Relaxed point defects in Pt2AsP3 (P21)

Each is one defect in a periodic cell, named by the atoms that it adds and removes. Nearby atoms may have rearranged, and its site needn't be the most stable one. Unless it was free, the lattice is the bulk crystal's, which may come from another functional.

Pt in place of one As atom (As17P54Pt37, charge +2, atomic moments summing to 0.7 μB), relaxed in r2SCAN:
108
Lattice="-11.5935 5.796 0.0585 0.0393 -11.592 -5.7992 -5.8755 0 11.6277" pbc="T T T"
As -3.53 -9.363 -4.998
Pt -5.812 -8.685 -4.317
Pt -0.088 -8.649 -4.295
Pt -8.623 -5.904 -4.213
P -2.248 -8.035 -3.66
P -6.387 -5.188 -3.667
P -7.999 -8.076 -3.641
P -12.217 -5.156 -3.632
P -5.149 -8.058 -2.061
P -9.345 -5.16 -2.068
P -3.541 -5.137 -2.1
P -5.155 -2.261 -2.069
P -10.977 -2.243 -2.015
Pt -2.893 -8.733 -1.491
Pt -8.703 -2.947 -1.486
Pt -2.891 -2.933 -1.499
Pt -11.542 -5.786 -1.394
Pt -5.737 -5.788 -1.429
Pt -11.543 0.023 -1.398
P -6.424 -9.335 -0.799
As -2.238 -6.452 -0.781
P -12.233 -3.541 -0.76
P -6.433 -3.537 -0.807
P -0.633 -3.526 -0.83
As -8.034 -0.665 -0.761
As -2.229 -0.656 -0.783
As -8.029 -6.457 -0.744
As -3.576 -9.359 0.811
As -9.368 -3.56 0.842
As -3.574 -3.551 0.808
As -9.375 2.236 0.828
P -10.969 -6.438 0.885
P -5.174 -6.427 0.854
P -10.969 -0.63 0.884
P -5.172 -0.637 0.851
P -10.96 5.178 0.899
Pt -5.86 -8.679 1.487
Pt -2.913 -5.823 1.521
Pt -11.652 -2.883 1.515
Pt -5.863 -2.882 1.482
Pt -8.708 -0.039 1.548
Pt -2.913 -0.041 1.525
Pt -11.657 2.918 1.516
Pt -14.499 -5.835 1.588
Pt -8.706 -5.837 1.554
P -6.448 -5.156 2.121
P -13.845 -2.228 2.149
P -2.256 -2.241 2.126
P -12.243 0.645 2.149
P -6.445 0.632 2.12
P -8.051 -8.038 2.155
P -12.236 -5.164 2.154
P -8.054 -2.242 2.152
P -5.186 -8.039 3.723
P -9.373 -5.14 3.724
P -3.584 -5.128 3.689
P -5.189 -2.256 3.734
P -9.371 0.657 3.724
P -3.583 0.653 3.699
P -10.981 -8.059 3.763
P -15.158 -5.131 3.769
P -10.976 -2.253 3.762
P -10.988 3.54 3.766
Pt -8.724 -8.73 4.328
Pt -14.488 -2.898 4.289
Pt -8.722 -2.934 4.328
Pt -2.931 -2.931 4.301
Pt -8.723 2.862 4.333
Pt -11.567 -5.788 4.395
Pt -5.781 -5.777 4.365
Pt -11.568 0.021 4.393
Pt -5.779 0.013 4.37
P -6.447 -9.318 5.005
As -8.07 -6.453 5.045
P -12.252 -3.54 5.011
P -6.463 -3.534 4.997
As -8.069 -0.659 5.046
P -12.262 2.262 5.025
As -13.854 -6.466 5.077
As -13.858 -0.64 5.051
As -13.873 5.137 5.081
As -9.402 -3.555 6.636
As -9.402 2.237 6.639
P -10.995 -6.44 6.676
P -5.228 -6.425 6.65
Pt -15.165 -3.52 6.696
P -11.006 -0.642 6.68
P -5.208 -0.634 6.659
As -15.202 2.242 6.667
Pt -11.705 -2.895 7.305
Pt -5.897 -2.879 7.287
Pt -11.693 2.906 7.312
Pt -8.745 -5.829 7.353
Pt -14.552 -0.047 7.373
Pt -8.745 -0.04 7.353
P -6.486 -5.147 7.925
P -12.284 0.63 7.944
P -6.484 0.638 7.928
P -13.901 -2.255 7.97
P -8.091 -2.242 7.956
P -13.884 3.552 7.984
P -15.216 0.653 9.549
P -9.415 0.655 9.524
P -16.819 3.546 9.597
Pt -11.616 0.009 10.191
Pt -5.805 0.027 10.18
Pt -14.561 2.857 10.153
P -12.301 2.255 10.821

P in place of one Pt atom (As18P55Pt35, charge +3), relaxed in r2SCAN:
108
Lattice="-11.5935 5.796 0.0585 0.0393 -11.592 -5.7992 -5.8755 0 11.6277" pbc="T T T"
As -3.525 -9.35 -4.992
Pt -5.813 -8.678 -4.315
Pt -0.023 -8.677 -4.348
Pt -8.65 -5.831 -4.248
P -2.215 -8.031 -3.68
P -6.389 -5.157 -3.685
P -12.202 -5.15 -3.655
P -8.004 -8.033 -3.646
P -5.142 -8.052 -2.065
P -9.345 -5.147 -2.092
P -3.528 -5.135 -2.105
P -5.148 -2.256 -2.057
P -10.976 -2.231 -2.059
Pt -2.885 -8.722 -1.501
P -8.68 -2.939 -1.497
Pt -2.884 -2.933 -1.494
Pt -11.53 -5.764 -1.393
Pt -5.72 -5.78 -1.434
Pt -11.536 0.023 -1.394
P -6.419 -9.326 -0.805
As -8.022 -6.431 -0.756
As -2.234 -6.447 -0.778
P -6.39 -3.55 -0.789
P -12.209 -3.521 -0.778
P -0.625 -3.526 -0.829
As -2.228 -0.656 -0.782
As -8.01 -0.647 -0.738
As -3.562 -9.348 0.811
As -9.379 -3.566 0.847
As -3.562 -3.549 0.819
As -9.362 2.249 0.843
P -10.968 -6.43 0.894
P -5.164 -6.43 0.857
P -10.971 -0.625 0.894
P -5.165 -0.632 0.863
P -10.963 5.164 0.887
Pt -5.854 -8.674 1.484
Pt -2.904 -5.825 1.53
Pt -11.655 -2.869 1.522
Pt -5.856 -2.875 1.485
Pt -2.904 -0.032 1.524
Pt -11.651 2.922 1.516
Pt -14.492 -5.828 1.583
Pt -8.698 -5.829 1.553
Pt -8.71 -0.025 1.555
P -6.436 -5.154 2.122
P -8.057 -2.238 2.14
P -2.248 -2.233 2.13
P -6.443 0.646 2.118
P -8.045 -8.033 2.154
P -12.235 -5.146 2.152
P -13.849 -2.234 2.19
P -12.241 0.654 2.155
P -5.184 -8.043 3.737
P -9.373 -5.135 3.724
P -3.574 -5.132 3.702
P -5.184 -2.25 3.739
P -9.368 0.67 3.73
P -3.575 0.666 3.695
P -10.981 -8.045 3.768
P -15.166 -5.13 3.755
P -10.985 -2.245 3.771
P -10.983 3.551 3.769
Pt -8.723 -8.725 4.326
Pt -8.726 -2.931 4.324
Pt -2.923 -2.93 4.306
Pt -8.724 2.875 4.329
Pt -11.569 -5.779 4.4
Pt -5.771 -5.775 4.37
Pt -14.516 -2.925 4.365
Pt -11.566 0.025 4.401
Pt -5.77 0.019 4.369
P -6.461 -9.327 4.99
As -8.066 -6.449 5.042
P -12.252 -3.534 5.023
P -6.461 -3.532 4.993
As -8.065 -0.655 5.044
P -12.256 2.266 5.024
As -13.864 -6.453 5.073
As -13.863 -0.649 5.08
As -13.864 5.145 5.075
As -9.396 -3.55 6.638
As -9.399 2.247 6.637
P -10.997 -6.435 6.681
P -5.212 -6.421 6.656
As -15.199 -3.557 6.679
P -11.003 -0.633 6.687
P -5.205 -0.633 6.655
As -15.196 2.243 6.673
Pt -8.739 -5.828 7.348
Pt -11.688 -2.887 7.313
Pt -5.892 -2.878 7.284
Pt -11.689 2.919 7.313
Pt -14.541 -0.033 7.394
Pt -8.741 -0.032 7.352
P -6.48 -5.146 7.923
P -6.476 0.646 7.919
P -12.271 0.652 7.944
P -13.872 -2.23 7.963
P -8.087 -2.234 7.957
P -13.881 3.558 7.988
P -9.406 0.663 9.524
P -15.202 0.652 9.571
P -16.817 3.545 9.596
Pt -11.603 0.018 10.191
Pt -5.81 0.022 10.168
Pt -14.555 2.864 10.162
P -12.293 2.264 10.823

One As vacancy (As17P54Pt36, charge -5), relaxed in r2SCAN:
107
Lattice="-11.5935 5.796 0.0585 0.0393 -11.592 -5.7992 -5.8755 0 11.6277" pbc="T T T"
As -3.513 -9.338 -4.971
Pt -5.824 -8.721 -4.312
Pt -0.063 -8.66 -4.34
Pt -8.668 -5.879 -4.214
P -12.164 -5.123 -3.663
P -6.465 -5.139 -3.682
P -7.99 -8.063 -3.613
P -2.231 -8.008 -3.646
P -5.166 -8.066 -2.069
P -9.353 -5.113 -2.14
P -3.557 -5.129 -2.112
P -10.927 -2.271 -2.092
P -5.175 -2.262 -2.087
Pt -2.927 -8.732 -1.494
Pt -8.696 -2.943 -1.474
Pt -2.897 -2.922 -1.501
Pt -11.538 -5.777 -1.41
Pt -5.751 -5.779 -1.439
Pt -11.533 0.006 -1.413
P -6.433 -9.334 -0.79
As -2.242 -6.45 -0.804
As -8.062 -6.443 -0.774
P -12.22 -3.517 -0.794
P -6.444 -3.53 -0.82
P -0.626 -3.528 -0.833
As -8.034 -0.68 -0.783
As -2.226 -0.65 -0.776
As -3.558 -9.333 0.833
P -5.17 -6.431 0.849
As -9.36 -3.572 0.828
As -3.57 -3.538 0.804
P -5.166 -0.634 0.85
P -10.969 -6.424 0.883
P -10.969 -0.637 0.867
As -9.349 2.24 0.855
P -10.913 5.225 0.888
Pt -5.854 -8.679 1.502
Pt -2.909 -5.819 1.491
Pt -11.645 -2.883 1.482
Pt -5.858 -2.884 1.479
Pt -8.711 -0.053 1.536
Pt -2.9 -0.03 1.526
Pt -11.64 2.92 1.506
Pt -14.508 -5.814 1.603
Pt -8.705 -5.84 1.558
P -6.445 -5.168 2.123
P -8.055 -2.258 2.147
P -2.239 -2.233 2.118
P -12.241 0.629 2.15
P -6.45 0.615 2.117
P -8.041 -8.044 2.174
P -12.243 -5.153 2.156
P -13.815 -2.207 2.163
P -3.562 -5.156 3.701
P -9.379 -5.141 3.734
P -5.186 -2.27 3.734
P -9.385 0.636 3.725
P -3.579 0.655 3.701
P -10.982 -8.059 3.773
P -5.144 -8.075 3.774
P -15.17 -5.095 3.813
P -11.001 -2.285 3.771
P -10.98 3.531 3.757
Pt -14.5 -2.934 4.3
Pt -8.718 -2.935 4.337
Pt -2.927 -2.928 4.299
Pt -8.729 2.828 4.342
Pt -8.704 -8.736 4.352
Pt -11.584 -5.781 4.402
Pt -5.772 -5.79 4.373
Pt -11.589 0.003 4.402
Pt -5.781 0.01 4.37
P -6.463 -3.538 5.008
P -12.268 2.261 5.031
P -6.397 -9.323 5.058
As -8.07 -6.458 5.058
As -13.882 -6.423 5.113
P -12.327 -3.539 5.051
As -13.877 -0.71 5.093
As -8.077 -0.664 5.054
As -13.867 5.143 5.084
P -5.182 -6.495 6.648
As -9.427 -3.55 6.63
P -11.037 -6.421 6.695
P -11.026 -0.638 6.687
P -5.207 -0.621 6.664
As -15.204 2.235 6.667
As -9.413 2.243 6.662
Pt -11.708 -2.877 7.314
Pt -5.89 -2.874 7.287
Pt -11.7 2.912 7.328
Pt -8.782 -5.826 7.351
Pt -14.541 -0.038 7.38
Pt -8.749 -0.032 7.363
P -14.096 -2.436 7.783
P -6.476 -5.181 7.902
P -8.098 -2.248 7.945
P -6.482 0.64 7.938
P -12.304 0.615 7.958
P -13.9 3.562 7.988
P -15.212 0.647 9.542
P -9.409 0.658 9.539
P -16.814 3.537 9.596
Pt -11.615 0.015 10.197
Pt -5.812 0.015 10.173
Pt -14.56 2.865 10.167
P -12.304 2.265 10.83

One P vacancy (As18P53Pt36, charge -3, atomic moments summing to 1.4 μB), relaxed in r2SCAN:
107
Lattice="-11.5935 5.796 0.0585 0.0393 -11.592 -5.7992 -5.8755 0 11.6277" pbc="T T T"
As -3.549 -9.331 -4.991
Pt -5.82 -8.683 -4.311
Pt -0.021 -8.678 -4.345
Pt -8.748 -5.864 -4.26
P -2.227 -8.029 -3.679
P -12.214 -5.161 -3.661
P -7.996 -7.993 -3.64
P -5.151 -8.027 -2.071
P -9.311 -5.148 -2.101
P -3.594 -5.134 -2.13
P -5.158 -2.275 -2.094
P -10.94 -2.257 -2.043
Pt -2.896 -8.726 -1.501
Pt -8.682 -2.939 -1.474
Pt -2.897 -2.933 -1.507
Pt -11.534 -5.773 -1.418
Pt -5.701 -5.804 -1.352
Pt -11.534 0.018 -1.401
P -6.421 -9.321 -0.806
As -8.006 -6.442 -0.77
As -2.254 -6.435 -0.803
P -6.419 -3.571 -0.844
P -12.223 -3.524 -0.779
P -0.638 -3.533 -0.834
As -8.026 -0.663 -0.755
As -2.248 -0.655 -0.788
As -3.568 -9.347 0.811
As -9.368 -3.557 0.834
As -3.577 -3.561 0.803
P -5.188 -0.641 0.848
P -5.155 -6.451 0.898
P -10.968 -6.41 0.868
P -10.975 -0.63 0.878
As -9.355 2.255 0.854
P -11.016 5.147 0.856
Pt -5.85 -8.682 1.506
Pt -8.708 -5.831 1.549
Pt -2.908 -5.834 1.53
Pt -11.66 -2.882 1.507
Pt -5.859 -2.896 1.477
Pt -8.708 -0.038 1.548
Pt -2.927 -0.03 1.519
Pt -11.668 2.909 1.506
Pt -14.502 -5.828 1.579
P -6.448 -5.168 2.133
P -12.244 -5.149 2.148
P -8.053 -2.246 2.15
P -2.266 -2.242 2.119
P -12.241 0.637 2.139
P -6.454 0.637 2.127
P -8.046 -8.031 2.158
P -13.845 -2.242 2.189
P -5.186 -8.058 3.745
P -9.387 -5.145 3.735
P -3.579 -5.141 3.702
P -5.192 -2.263 3.732
P -9.375 0.664 3.72
P -3.588 0.659 3.694
P -10.982 -8.034 3.783
P -15.163 -5.147 3.766
P -10.997 -2.271 3.774
P -10.985 3.541 3.758
Pt -8.726 -8.725 4.333
Pt -8.728 -2.937 4.335
Pt -2.93 -2.931 4.301
Pt -8.722 2.871 4.328
Pt -11.575 -5.779 4.39
Pt -5.782 -5.78 4.383
Pt -14.518 -2.934 4.368
Pt -11.571 0.035 4.389
Pt -5.782 0.011 4.366
P -6.467 -9.33 5.002
P -6.469 -3.532 5.004
As -8.074 -0.657 5.042
P -12.262 2.273 5.027
As -8.087 -6.452 5.063
As -13.854 -6.447 5.11
P -12.265 -3.544 5.08
As -13.859 -0.654 5.08
As -13.868 5.143 5.07
As -9.435 -3.563 6.643
As -9.402 2.256 6.638
P -5.201 -6.429 6.664
As -15.186 -3.574 6.678
P -10.979 -0.581 6.654
P -5.209 -0.631 6.656
As -15.196 2.24 6.672
P -11.148 -6.288 6.816
Pt -5.888 -2.883 7.29
Pt -11.675 -2.788 7.288
Pt -8.735 -0.018 7.346
Pt -11.692 2.932 7.318
Pt -8.739 -5.832 7.355
Pt -14.533 -0.041 7.388
P -6.479 -5.155 7.93
P -8.094 -2.245 7.942
P -12.268 0.647 7.948
P -6.475 0.636 7.92
P -13.854 -2.274 7.979
P -13.884 3.561 7.988
P -9.42 0.662 9.517
P -15.208 0.655 9.56
P -16.819 3.536 9.594
Pt -11.613 0.02 10.196
Pt -5.832 0.013 10.16
Pt -14.556 2.87 10.166
P -12.298 2.282 10.841
